Relaxed crystal structures

TiMnSn4 (P6222), relaxed in r2SCAN:
{"group": "P6_222", "cell": {"a": 5.676, "c": 14.079}, "sites": [["Ti", "3c", 0.5, 0, 0], ["Mn", "3a", 0, 0, 0], ["Sn", "6f", 0.5, 0, 0.3817], ["Sn", "6j", 0.1711, 0.3422, 0.5]]}

CsMnN2 (Fd-3m), relaxed in r2SCAN:
{"group": "Fd-3m", "origin": 2, "cell": {"a": 8.065}, "sites": [["Mn", "8a", 0.125, 0.125, 0.125], ["Cs", "8b", 0.375, 0.375, 0.375], ["N", "16c", 0, 0, 0]]}

CsMnN2 (Cmce), relaxed in r2SCAN:
{"group": "Cmce", "cell": {"a": 5.788, "b": 13.014, "c": 8.056}, "sites": [["Cs", "8f", 0, 0.1638, 0.0619], ["Mn", "8f", 0, 0.0363, 0.639], ["N", "8e", 0.25, 0.4343, 0.25], ["N", "8f", 0, 0.0913, 0.436]]}

Cs2MnReN4 (Cmc21), relaxed in r2SCAN:
{"group": "Cmc2_1", "cell": {"a": 6.181, "b": 12.922, "c": 8.516}, "sites": [["Cs", "4a", 0, 0.9191, 0.062], ["Cs", "4a", 0, 0.5948, 0.94], ["Mn", "4a", 0, 0.7946, 0.6461], ["Re", "4a", 0, 0.7049, 0.3656], ["N", "4a", 0, 0.8402, 0.4321], ["N", "4a", 0, 0.6541, 0.5669], ["N", "8b", 0.2583, 0.1692, 0.259]]}

RbMnN2 (Cmce), relaxed in r2SCAN:
{"group": "Cmce", "cell": {"a": 5.708, "b": 12.093, "c": 7.891}, "sites": [["Rb", "8f", 0, 0.1642, 0.0635], ["Mn", "8f", 0, 0.0421, 0.6376], ["N", "8e", 0.25, 0.4225, 0.25], ["N", "8f", 0, 0.0972, 0.4274]]}

CsBaMnCrN4 (Pbcm), relaxed in r2SCAN:
{"group": "Pbcm", "cell": {"a": 12.142, "b": 7.908, "c": 5.815}, "sites": [["Cs", "4d", 0.0868, 0.933, 0.25], ["Ba", "4d", 0.4082, 0.0544, 0.25], ["Cr", "4d", 0.2315, 0.3656, 0.25], ["Mn", "4d", 0.3181, 0.6384, 0.25], ["N", "4d", 0.1758, 0.5705, 0.25], ["N", "4d", 0.3744, 0.4193, 0.25], ["N", "4c", 0.198, 0.25, 0], ["N", "4c", 0.3566, 0.75, 0]]}

CsSrMnCrN4 (Pbcm), relaxed in r2SCAN:
{"group": "Pbcm", "cell": {"a": 12.059, "b": 7.74, "c": 5.748}, "sites": [["Cs", "4d", 0.0874, 0.9381, 0.25], ["Sr", "4d", 0.4128, 0.0659, 0.25], ["Mn", "4d", 0.2351, 0.3647, 0.25], ["Cr", "4d", 0.3287, 0.6376, 0.25], ["N", "4d", 0.1854, 0.5821, 0.25], ["N", "4d", 0.3851, 0.4169, 0.25], ["N", "4c", 0.2028, 0.25, 0], ["N", "4c", 0.3748, 0.75, 0]]}

CsSrMnCrN4 (Pbcm), relaxed in PBEsol:
{"group": "Pbcm", "cell": {"a": 11.887, "b": 7.628, "c": 5.707}, "sites": [["Cs", "4d", 0.0869, 0.941, 0.25], ["Sr", "4d", 0.4106, 0.0603, 0.25], ["Mn", "4d", 0.2343, 0.363, 0.25], ["Cr", "4d", 0.3278, 0.6328, 0.25], ["N", "4d", 0.1832, 0.5853, 0.25], ["N", "4d", 0.3854, 0.4129, 0.25], ["N", "4c", 0.2009, 0.25, 0], ["N", "4c", 0.3718, 0.75, 0]]}

CsSrMnCrN4 (P21), relaxed in r2SCAN:
{"group": "P2_1", "cell": {"a": 5.882, "b": 7.457, "c": 5.934, "beta": 90.88}, "sites": [["Cs", "2a", 0.2482, 0, 0.3493], ["Sr", "2a", 0.2546, 0.2701, 0.8818], ["Mn", "2a", 0.2495, 0.4956, 0.3131], ["Cr", "2a", 0.2582, 0.7385, 0.8116], ["N", "2a", 0.0191, 0.8769, 0.7873], ["N", "2a", 0.2434, 0.557, 0.6168], ["N", "2a", 0.2805, 0.6621, 0.0893], ["N", "2a", 0.4898, 0.3539, 0.242]]}

CsSrMnCrN4 (P21/m), relaxed in r2SCAN:
{"group": "P2_1/m", "cell": {"a": 12.062, "b": 5.725, "c": 7.763, "beta": 90.38}, "sites": [["Cs", "2e", 0.0888, 0.25, 0.9435], ["Cs", "2e", 0.9152, 0.25, 0.4285], ["Sr", "2e", 0.4186, 0.25, 0.0762], ["Sr", "2e", 0.5904, 0.25, 0.5541], ["Mn", "2e", 0.2369, 0.25, 0.3765], ["Cr", "2e", 0.7649, 0.25, 0.8544], ["Cr", "2e", 0.3346, 0.25, 0.6496], ["Mn", "2e", 0.6756, 0.25, 0.1313], ["N", "2e", 0.1904, 0.25, 0.5936], ["N", "2e", 0.8173, 0.25, 0.0722], ["N", "2e", 0.3867, 0.25, 0.4265], ["N", "2e", 0.618, 0.25, 0.9096], ["N", "4f", 0.1992, 0.9986, 0.2606], ["N", "4f", 0.3791, -0.0005, 0.759]]}
